Relaxed surfaces of AgCuPtPdNa2 (Cm)

Miller indices refer to the conventional cell with roughly a = 9.1 Å, b = 5.4 Å, c = 9.1 Å, beta = 109.8°. A slab's termination, or an adsorbate's site, needn't be the most stable one. Unless it was free, the lattice is the bulk crystal's, which may come from another functional.

A (001) slab (4 Ag, 4 Cu, 8 Na, 4 Pd and 4 Pt atoms), relaxed in RPBE with the first 6 atoms held:
24
Lattice="5.5152 0 0 0 9.3881 0 0 0 23.666" pbc="T T F"
Na 0 3.128 11.196
Na 2.758 7.822 11.196
Cu 2.758 1.612 11.751
Cu 0 6.306 11.751
Na 0 0.047 12.339
Na 2.758 4.741 12.339
Ag 0 0.065 7.412
Na 0 3.247 8.115
Na 2.758 7.812 8.105
Cu 0 7.827 9.628
Pt 1.393 0.842 9.668
Pt 4.122 0.842 9.668
Cu 2.758 3.189 9.685
Pt 1.392 5.498 9.714
Pt 4.123 5.498 9.714
Pd 1.373 2.337 13.859
Pd 4.142 2.337 13.859
Pd 1.365 7.023 13.918
Pd 4.15 7.023 13.918
Ag 2.758 0.007 14.027
Ag 0 4.673 14.023
Na 2.758 4.515 15.548
Na 0 9.354 15.551
Ag 2.758 7.576 16.263

A (001) slab with H added as an adsorbate (4 Ag, 4 Cu, 1 H, 8 Na, 4 Pd and 4 Pt atoms), relaxed in RPBE with the first 15 atoms held:
25
Lattice="5.5152 0 0 0 9.3881 0 0 0 23.666" pbc="T T F"
Ag 2.758 7.576 6.153
Na 2.758 4.515 6.868
Na 0 9.354 6.865
Ag 2.758 0.007 8.389
Ag 0 4.673 8.393
Pd 1.365 7.023 8.498
Pd 4.15 7.023 8.498
Pd 1.373 2.337 8.557
Pd 4.142 2.337 8.557
Na 0 0.047 10.077
Na 2.758 4.741 10.077
Cu 2.758 1.612 10.665
Cu 0 6.306 10.665
Na 0 3.128 11.22
Na 2.758 7.822 11.22
Pt 1.391 0.844 12.747
Pt 4.124 0.844 12.747
Cu 2.758 3.176 12.721
Pt 1.334 5.496 12.76
Pt 4.181 5.496 12.76
Cu 0 7.85 12.772
H 2.758 5.369 13.773
Na 0 3.214 14.321
Na 2.758 7.862 14.32
Ag 0 0.068 15.012

A (001) slab with H added as an adsorbate (4 Ag, 4 Cu, 1 H, 8 Na, 4 Pd and 4 Pt atoms), relaxed in RPBE with the first 15 atoms held:
25
Lattice="5.5152 0 0 0 9.3881 0 0 0 23.666" pbc="T T F"
Ag 0 0.065 6.162
Na 0 3.247 6.865
Na 2.758 7.812 6.855
Pt 1.393 0.842 8.418
Pt 4.122 0.842 8.418
Cu 2.758 3.189 8.435
Cu 0 7.827 8.378
Pt 1.392 5.498 8.464
Pt 4.123 5.498 8.464
Na 0 3.128 9.946
Na 2.758 7.822 9.946
Cu 2.758 1.612 10.501
Cu 0 6.306 10.501
Na 0 0.047 11.089
Na 2.758 4.741 11.089
Ag 2.758 0.004 12.738
Pd 1.4 2.35 12.666
Pd 4.115 2.35 12.666
Pd 1.366 7.031 12.667
Pd 4.149 7.031 12.667
Ag 0 4.69 12.761
H 0 2.555 13.708
Na 2.758 4.566 14.302
Na 0 9.386 14.312
Ag 2.758 7.609 15.006

A (001) slab with OH added as an adsorbate (4 Ag, 4 Cu, 1 H, 8 Na, 1 O, 4 Pd and 4 Pt atoms), relaxed in RPBE with the first 15 atoms held:
26
Lattice="5.5152 0 0 0 9.3881 0 0 0 23.666" pbc="T T F"
Ag 2.758 7.576 6.153
Na 2.758 4.515 6.868
Na 0 9.354 6.865
Ag 2.758 0.007 8.389
Ag 0 4.673 8.393
Pd 1.365 7.023 8.498
Pd 4.15 7.023 8.498
Pd 1.373 2.337 8.557
Pd 4.142 2.337 8.557
Na 0 0.047 10.077
Na 2.758 4.741 10.077
Cu 2.758 1.612 10.665
Cu 0 6.306 10.665
Na 0 3.128 11.22
Na 2.758 7.822 11.22
Pt 1.382 0.843 12.66
Cu 2.763 3.168 12.719
Pt 1.396 5.474 12.678
Pt 4.125 5.477 12.714
Cu 5.496 7.814 12.738
Pt 4.112 0.816 12.828
Na 0.012 3.184 14.34
Na 2.733 7.658 14.734
Ag 0.091 9.317 14.947
O 1.396 8.395 16.379
H 0.971 8.222 17.231

A (001) slab with OH added as an adsorbate (4 Ag, 4 Cu, 1 H, 8 Na, 1 O, 4 Pd and 4 Pt atoms), relaxed in RPBE with the first 15 atoms held:
26
Lattice="5.5152 0 0 0 9.3881 0 0 0 23.666" pbc="T T F"
Ag 0 0.065 6.162
Na 0 3.247 6.865
Na 2.758 7.812 6.855
Pt 1.393 0.842 8.418
Pt 4.122 0.842 8.418
Cu 2.758 3.189 8.435
Cu 0 7.827 8.378
Pt 1.392 5.498 8.464
Pt 4.123 5.498 8.464
Na 0 3.128 9.946
Na 2.758 7.822 9.946
Cu 2.758 1.612 10.501
Cu 0 6.306 10.501
Na 0 0.047 11.089
Na 2.758 4.741 11.089
Pd 1.372 2.36 12.6
Pd 4.141 2.358 12.602
Pd 1.366 7.084 12.573
Pd 4.141 7.087 12.561
Ag 5.512 4.721 12.749
Ag 2.755 0.04 12.939
Na 5.509 9.255 14.361
Na 2.775 4.296 14.714
Ag 2.755 7.399 14.948
O 2.834 5.781 16.387
H 2.205 5.93 17.108

A (001) slab with OH added as an adsorbate (4 Ag, 4 Cu, 1 H, 8 Na, 1 O, 4 Pd and 4 Pt atoms), relaxed in RPBE with the first 15 atoms held:
26
Lattice="5.5152 0 0 0 9.3881 0 0 0 23.666" pbc="T T F"
Ag 2.758 7.576 6.153
Na 2.758 4.515 6.868
Na 0 9.354 6.865
Ag 2.758 0.007 8.389
Ag 0 4.673 8.393
Pd 1.365 7.023 8.498
Pd 4.15 7.023 8.498
Pd 1.373 2.337 8.557
Pd 4.142 2.337 8.557
Na 0 0.047 10.077
Na 2.758 4.741 10.077
Cu 2.758 1.612 10.665
Cu 0 6.306 10.665
Na 0 3.128 11.22
Na 2.758 7.822 11.22
Pt 1.385 0.73 12.692
Pt 4.13 0.73 12.692
Pt 1.395 5.511 12.674
Pt 4.12 5.511 12.674
Cu 0 7.782 12.77
Cu 2.758 3.032 13.006
Na 2.758 7.805 14.3
Na 0 3.263 14.595
O 2.758 3.438 14.951
H 2.758 4.413 14.992
Ag 0 9.373 14.963

A (001) slab (4 Ag, 4 Cu, 8 Na, 4 Pd and 4 Pt atoms), relaxed in RPBE with the first 15 atoms held:
24
Lattice="5.5152 0 0 0 9.3881 0 0 0 23.666" pbc="T T F"
Ag 2.758 7.576 6.153
Na 2.758 4.515 6.868
Na 0 9.354 6.865
Ag 2.758 0.007 8.389
Ag 0 4.673 8.393
Pd 1.365 7.023 8.498
Pd 4.15 7.023 8.498
Pd 1.373 2.337 8.557
Pd 4.142 2.337 8.557
Na 0 0.047 10.077
Na 2.758 4.741 10.077
Cu 2.758 1.612 10.665
Cu 0 6.306 10.665
Na 0 3.128 11.22
Na 2.758 7.822 11.22
Pt 1.388 0.835 12.736
Cu 2.757 3.187 12.729
Pt 1.393 5.493 12.709
Pt 4.122 5.498 12.71
Pt 4.115 0.844 12.771
Cu 0.001 7.82 12.795
Na 0 3.244 14.309
Na 2.76 7.803 14.326
Ag 0.007 0.049 15.011
